Relaxed crystal structures

Sr2NbO3N (Cmcm), relaxed in r2SCAN:
{"group": "Cmcm", "cell": {"a": 12.496, "b": 5.792, "c": 5.725}, "sites": [["Sr", "8g", 0.144, 0.2266, 0.25], ["Nb", "4c", 0, 0.7306, 0.25], ["O", "4a", 0, 0, 0], ["O", "8g", 0.161, 0.7745, 0.25], ["N", "4b", 0, 0.5, 0]]}

Sr16Nb7VO24N8 (Amm2), relaxed in r2SCAN:
{"group": "Amm2", "cell": {"a": 12.49, "b": 11.394, "c": 11.533}, "sites": [["Sr", "4c", 0.1452, 0, 0], ["Sr", "4c", 0.1465, 0, 0.4993], ["Sr", "4c", 0.3556, 0, 0.7488], ["Sr", "4c", 0.358, 0, 0.2541], ["Sr", "8f", 0.1442, 0.2493, 0.7275], ["Sr", "8f", 0.3573, 0.2452, 0.4799], ["Nb", "2a", 0, 0, 0.2482], ["Nb", "2a", 0, 0, 0.7478], ["Nb", "2b", 0.5, 0, 0.9968], ["Nb", "4d", 0, 0.2495, 0.4791], ["Nb", "4e", 0.5, 0.2471, 0.2327], ["V", "2b", 0.5, 0, 0.5128], ["O", "4c", 0.1608, 0, 0.7257], ["O", "4c", 0.1621, 0, 0.2287], ["O", "4c", 0.3395, 0, 0.9766], ["O", "4c", 0.3469, 0, 0.4777], ["O", "4d", 0, 0.1249, 0.1135], ["O", "4d", 0, 0.1249, 0.6133], ["O", "4e", 0.5, 0.1235, 0.8618], ["O", "4e", 0.5, 0.1291, 0.3592], ["O", "8f", 0.1616, 0.2482, 0.4997], ["O", "8f", 0.339, 0.2441, 0.745], ["N", "4d", 0, 0.1249, 0.3635], ["N", "4d", 0, 0.1251, 0.8636], ["N", "4e", 0.5, 0.1185, 0.6092], ["N", "4e", 0.5, 0.1276, 0.1117]]}

Sr16Nb8PO24N7 (P2/m), relaxed in r2SCAN:
{"group": "P2/m", "cell": {"a": 8.212, "b": 12.363, "c": 8.457, "beta": 90.89}, "sites": [["Sr", "4o", 0.0189, 0.3563, 0.2353], ["Sr", "4o", 0.2375, 0.1486, 0.5135], ["Sr", "4o", 0.2814, 0.1452, 0.9892], ["Sr", "4o", 0.4822, 0.3594, 0.266], ["Nb", "2m", 0.0222, 0, 0.2692], ["Nb", "2m", 0.4976, 0, 0.2683], ["Nb", "2n", 0.2395, 0.5, 0.5164], ["Nb", "2n", 0.26, 0.5, 0.9875], ["P", "1a", 0, 0, 0], ["O", "1b", 0, 0.5, 0], ["O", "1c", 0, 0, 0.5], ["O", "1d", 0.5, 0, 0], ["O", "1h", 0.5, 0.5, 0.5], ["O", "2m", 0.2553, 0, 0.737], ["O", "2n", 0.2496, 0.5, 0.2473], ["O", "4o", 0.0047, 0.1625, 0.7061], ["O", "4o", 0.2353, 0.3394, 0.014], ["O", "4o", 0.2692, 0.3415, 0.4847], ["O", "4o", 0.4921, 0.1619, 0.7669], ["N", "1e", 0.5, 0.5, 0], ["N", "1f", 0, 0.5, 0.5], ["N", "1g", 0.5, 0, 0.5], ["N", "2m", 0.254, 0, 0.2646], ["N", "2n", 0.2496, 0.5, 0.7503]]}

Sr15SnNb8O24N8 (Cm), relaxed in r2SCAN:
{"group": "Cm", "cell": {"a": 11.618, "b": 11.472, "c": 12.51, "beta": 90.08}, "sites": [["Sr", "2a", 0, 0, 0], ["Sr", "2a", 0.0028, 0, 0.7145], ["Sr", "2a", 0.2467, 0, 0.2125], ["Sr", "2a", 0.258, 0, 0.5028], ["Sr", "2a", 0.5009, 0, 0.7146], ["Sr", "2a", 0.5071, 0, 0.0036], ["Sr", "2a", 0.7419, 0, 0.5023], ["Sr", "4b", 0.2268, 0.25, 0.7137], ["Sr", "4b", 0.2272, 0.2524, 0.0026], ["Sr", "4b", 0.4752, 0.2442, 0.5034], ["Sr", "4b", 0.476, 0.2478, 0.2129], ["Sn", "2a", 0.7826, 0, 0.222], ["Nb", "2a", 0.0005, 0, 0.3674], ["Nb", "2a", 0.2493, 0, 0.8597], ["Nb", "2a", 0.4988, 0, 0.353], ["Nb", "2a", 0.751, 0, 0.8542], ["Nb", "4b", 0.2265, 0.2489, 0.3571], ["Nb", "4b", 0.4799, 0.2491, 0.857], ["O", "2a", 0.2228, 0, 0.0176], ["O", "2a", 0.2278, 0, 0.6966], ["O", "2a", 0.4643, 0, 0.1978], ["O", "2a", 0.4804, 0, 0.5181], ["O", "2a", 0.7207, 0, 0.6945], ["O", "2a", 0.729, 0, 0.0092], ["O", "2a", 0.9646, 0, 0.5197], ["O", "2a", 0.9757, 0, 0.1978], ["O", "4b", 0.0007, 0.2485, 0.0189], ["O", "4b", 0.002, 0.2527, 0.6959], ["O", "4b", 0.1142, 0.1253, 0.8567], ["O", "4b", 0.1142, 0.3737, 0.8571], ["O", "4b", 0.2476, 0.2319, 0.1992], ["O", "4b", 0.2536, 0.2552, 0.517], ["O", "4b", 0.3575, 0.3797, 0.3478], ["O", "4b", 0.3627, 0.1258, 0.3626], ["N", "4b", 0.1098, 0.125, 0.3654], ["N", "4b", 0.1102, 0.3723, 0.357], ["N", "4b", 0.3642, 0.125, 0.8594], ["N", "4b", 0.3656, 0.3747, 0.8525]]}

Sr16Nb7AsO24N8 (Amm2), relaxed in r2SCAN:
{"group": "Amm2", "cell": {"a": 12.488, "b": 11.377, "c": 11.51}, "sites": [["Sr", "4c", 0.1453, 0, 0], ["Sr", "4c", 0.1469, 0, 0.4997], ["Sr", "4c", 0.3549, 0, 0.2529], ["Sr", "4c", 0.3592, 0, 0.7479], ["Sr", "8f", 0.145, 0.2494, 0.7717], ["Sr", "8f", 0.3571, 0.2483, 0.5236], ["Nb", "2a", 0, 0, 0.2518], ["Nb", "2a", 0, 0, 0.7512], ["Nb", "2b", 0.5, 0, 0.9996], ["Nb", "4d", 0, 0.2495, 0.5201], ["Nb", "4e", 0.5, 0.2401, 0.2772], ["As", "2b", 0.5, 0, 0.507], ["O", "4c", 0.1612, 0, 0.2734], ["O", "4c", 0.1621, 0, 0.7706], ["O", "4c", 0.3395, 0, 0.0249], ["O", "4c", 0.3475, 0, 0.5112], ["O", "4d", 0, 0.1246, 0.3863], ["O", "4d", 0, 0.1249, 0.8859], ["O", "4e", 0.5, 0.1159, 0.6238], ["O", "4e", 0.5, 0.1272, 0.1364], ["O", "8f", 0.1616, 0.2485, 0.4996], ["O", "8f", 0.3402, 0.2479, 0.7486], ["N", "4d", 0, 0.1251, 0.136], ["N", "4d", 0, 0.1249, 0.6359], ["N", "4e", 0.5, 0.1198, 0.389], ["N", "4e", 0.5, 0.1251, 0.8848]]}

Sr16Nb7SbO24N8 (Amm2), relaxed in r2SCAN:
{"group": "Amm2", "cell": {"a": 12.501, "b": 11.445, "c": 11.579}, "sites": [["Sr", "4c", 0.1443, 0, 0], ["Sr", "4c", 0.1437, 0, 0.4992], ["Sr", "4c", 0.3556, 0, 0.2488], ["Sr", "4c", 0.3556, 0, 0.7468], ["Sr", "8f", 0.1442, 0.2497, 0.7262], ["Sr", "8f", 0.3556, 0.2484, 0.4754], ["Nb", "2a", 0, 0, 0.2476], ["Nb", "2a", 0, 0, 0.7476], ["Nb", "2b", 0.5, 0, 0.4992], ["Nb", "4d", 0, 0.25, 0.4782], ["Nb", "4e", 0.5, 0.2453, 0.225], ["Sb", "2b", 0.5, 0, 0.9903], ["O", "4c", 0.1609, 0, 0.2259], ["O", "4c", 0.1608, 0, 0.7253], ["O", "4c", 0.3383, 0, 0.9799], ["O", "4c", 0.3389, 0, 0.4754], ["O", "4d", 0, 0.1248, 0.1127], ["O", "4d", 0, 0.125, 0.6129], ["O", "4e", 0.5, 0.1222, 0.866], ["O", "4e", 0.5, 0.1263, 0.3631], ["O", "8f", 0.1608, 0.2496, 0.5002], ["O", "8f", 0.3393, 0.2477, 0.7513], ["N", "4d", 0, 0.1251, 0.3628], ["N", "4d", 0, 0.125, 0.8629], ["N", "4e", 0.5, 0.1242, 0.6136], ["N", "4e", 0.5, 0.1256, 0.1134]]}

Sr15MgNb8O24N8 (Cm), relaxed in r2SCAN:
{"group": "Cm", "cell": {"a": 11.63, "b": 11.469, "c": 12.343, "beta": 90.7}, "sites": [["Sr", "2a", 0, 0, 0], ["Sr", "2a", 0.0015, 0, 0.2918], ["Sr", "2a", 0.2384, 0, 0.7816], ["Sr", "2a", 0.497, 0, 0.9973], ["Sr", "2a", 0.4986, 0, 0.2851], ["Sr", "2a", 0.7377, 0, 0.4981], ["Sr", "2a", 0.7527, 0, 0.7839], ["Sr", "4b", 0.2239, 0.2479, 0.9976], ["Sr", "4b", 0.2263, 0.2514, 0.2884], ["Sr", "4b", 0.4723, 0.2511, 0.4983], ["Sr", "4b", 0.4716, 0.2554, 0.7864], ["Mg", "2a", 0.3041, 0, 0.4902], ["Nb", "2a", 0.2478, 0, 0.1458], ["Nb", "2a", 0.4959, 0, 0.6477], ["Nb", "2a", 0.7472, 0, 0.1411], ["Nb", "2a", 0.9926, 0, 0.6366], ["Nb", "4b", 0.2226, 0.2462, 0.638], ["Nb", "4b", 0.477, 0.2502, 0.1435], ["O", "2a", 0.2232, 0, 0.9869], ["O", "2a", 0.2517, 0, 0.3271], ["O", "2a", 0.4527, 0, 0.8019], ["O", "2a", 0.48, 0, 0.4786], ["O", "2a", 0.7176, 0, 0.9783], ["O", "2a", 0.7238, 0, 0.3002], ["O", "2a", 0.9553, 0, 0.4808], ["O", "2a", 0.9767, 0, 0.8039], ["O", "4b", 0.0041, 0.2415, 0.982], ["O", "4b", 0.1116, 0.373, 0.1411], ["O", "4b", 0.1159, 0.1216, 0.1538], ["O", "4b", 0.2353, 0.2728, 0.4808], ["O", "4b", 0.2531, 0.2358, 0.8008], ["O", "4b", 0.3481, 0.1182, 0.6173], ["O", "4b", 0.3563, 0.3733, 0.647], ["O", "4b", 0.4974, 0.2515, 0.3044], ["N", "4b", 0.1028, 0.1275, 0.6389], ["N", "4b", 0.1041, 0.3739, 0.6533], ["N", "4b", 0.3625, 0.3758, 0.14], ["N", "4b", 0.3631, 0.1255, 0.1414]]}

BaSr15Nb8O24N8 (Cm), relaxed in r2SCAN:
{"group": "Cm", "cell": {"a": 11.596, "b": 11.462, "c": 12.553, "beta": 90.12}, "sites": [["Ba", "2a", 0, 0, 0], ["Sr", "2a", 0.005, 0, 0.7076], ["Sr", "2a", 0.2548, 0, 0.4958], ["Sr", "2a", 0.2567, 0, 0.2083], ["Sr", "2a", 0.5025, 0, 0.9953], ["Sr", "2a", 0.5046, 0, 0.7066], ["Sr", "2a", 0.752, 0, 0.2087], ["Sr", "2a", 0.7542, 0, 0.4957], ["Sr", "4b", 0.2307, 0.2493, 0.7066], ["Sr", "4b", 0.2321, 0.2511, 0.9944], ["Sr", "4b", 0.4804, 0.2486, 0.2085], ["Sr", "4b", 0.4808, 0.2497, 0.4958], ["Nb", "2a", 0.0024, 0, 0.3548], ["Nb", "2a", 0.2531, 0, 0.85], ["Nb", "2a", 0.5025, 0, 0.3522], ["Nb", "2a", 0.7512, 0, 0.8489], ["Nb", "4b", 0.2329, 0.25, 0.3522], ["Nb", "4b", 0.4827, 0.2488, 0.8494], ["O", "2a", 0.2282, 0, 0.6898], ["O", "2a", 0.2423, 0, 0.0111], ["O", "2a", 0.4798, 0, 0.512], ["O", "2a", 0.4824, 0, 0.1914], ["O", "2a", 0.7289, 0, 0.6894], ["O", "2a", 0.7333, 0, 0.0109], ["O", "2a", 0.9753, 0, 0.1982], ["O", "2a", 0.9779, 0, 0.5141], ["O", "4b", 0.0022, 0.2549, 0.0109], ["O", "4b", 0.0074, 0.2495, 0.6898], ["O", "4b", 0.1181, 0.3757, 0.8506], ["O", "4b", 0.1205, 0.1268, 0.8519], ["O", "4b", 0.2533, 0.2498, 0.1911], ["O", "4b", 0.2552, 0.2479, 0.5122], ["O", "4b", 0.3666, 0.3738, 0.3537], ["O", "4b", 0.3676, 0.1245, 0.3505], ["N", "4b", 0.1173, 0.1249, 0.3533], ["N", "4b", 0.1173, 0.3748, 0.3523], ["N", "4b", 0.3671, 0.374, 0.8481], ["N", "4b", 0.3689, 0.1244, 0.8463]]}

Sr15CaNb8O24N8 (Cm), relaxed in r2SCAN:
{"group": "Cm", "cell": {"a": 11.591, "b": 11.447, "c": 12.435, "beta": 90.1}, "sites": [["Sr", "2a", 0, 0, 0], ["Sr", "2a", 0.0014, 0, 0.2893], ["Sr", "2a", 0.2463, 0, 0.7874], ["Sr", "2a", 0.4981, 0, 0.2884], ["Sr", "2a", 0.4987, 0, 0.9999], ["Sr", "2a", 0.7484, 0, 0.499], ["Sr", "2a", 0.7516, 0, 0.7865], ["Sr", "4b", 0.2259, 0.249, 0.9999], ["Sr", "4b", 0.226, 0.2503, 0.2885], ["Sr", "4b", 0.4748, 0.2493, 0.499], ["Sr", "4b", 0.4762, 0.2513, 0.7869], ["Ca", "2a", 0.261, 0, 0.503], ["Nb", "2a", 0.2475, 0, 0.1467], ["Nb", "2a", 0.4972, 0, 0.6445], ["Nb", "2a", 0.7473, 0, 0.1438], ["Nb", "2a", 0.9985, 0, 0.6393], ["Nb", "4b", 0.2281, 0.2493, 0.6416], ["Nb", "4b", 0.4779, 0.2501, 0.1443], ["O", "2a", 0.2268, 0, 0.985], ["O", "2a", 0.2295, 0, 0.3123], ["O", "2a", 0.4684, 0, 0.4824], ["O", "2a", 0.4723, 0, 0.8043], ["O", "2a", 0.7216, 0, 0.3041], ["O", "2a", 0.7269, 0, 0.9817], ["O", "2a", 0.9658, 0, 0.4813], ["O", "2a", 0.9828, 0, 0.803], ["O", "4b", 0.0019, 0.251, 0.3051], ["O", "4b", 0.1135, 0.1241, 0.1462], ["O", "4b", 0.1126, 0.3746, 0.1415], ["O", "4b", 0.2472, 0.2466, 0.8037], ["O", "4b", 0.253, 0.2559, 0.4818], ["O", "4b", 0.3597, 0.1235, 0.641], ["O", "4b", 0.363, 0.3744, 0.6467], ["O", "4b", 0.4992, 0.2529, 0.9827], ["N", "4b", 0.1111, 0.3746, 0.6432], ["N", "4b", 0.1135, 0.1244, 0.6357], ["N", "4b", 0.3629, 0.1251, 0.1451], ["N", "4b", 0.3628, 0.3752, 0.1453]]}

Sr16TaNb7O24N8 (Amm2), relaxed in r2SCAN:
{"group": "Amm2", "cell": {"a": 12.494, "b": 11.449, "c": 11.584}, "sites": [["Sr", "4c", 0.1442, 0, 0], ["Sr", "4c", 0.1439, 0, 0.4994], ["Sr", "4c", 0.3561, 0, 0.249], ["Sr", "4c", 0.356, 0, 0.7487], ["Sr", "8f", 0.1441, 0.2492, 0.2724], ["Sr", "8f", 0.3559, 0.2498, 0.0222], ["Ta", "2a", 0, 0, 0.7546], ["Nb", "2a", 0, 0, 0.25], ["Nb", "2b", 0.5, 0, 0.0008], ["Nb", "2b", 0.5, 0, 0.5008], ["Nb", "4d", 0, 0.2479, 0.5215], ["Nb", "4e", 0.5, 0.25, 0.2702], ["O", "4c", 0.161, 0, 0.2729], ["O", "4c", 0.1607, 0, 0.7709], ["O", "4c", 0.3391, 0, 0.0229], ["O", "4c", 0.339, 0, 0.5227], ["O", "4d", 0, 0.1236, 0.8835], ["O", "4d", 0, 0.1257, 0.3853], ["O", "4e", 0.5, 0.125, 0.1355], ["O", "4e", 0.5, 0.125, 0.6355], ["O", "8f", 0.1608, 0.2485, 0.9974], ["O", "8f", 0.3391, 0.2498, 0.2481], ["N", "4d", 0, 0.1246, 0.135], ["N", "4d", 0, 0.1251, 0.6351], ["N", "4e", 0.5, 0.125, 0.3855], ["N", "4e", 0.5, 0.125, 0.8855]]}
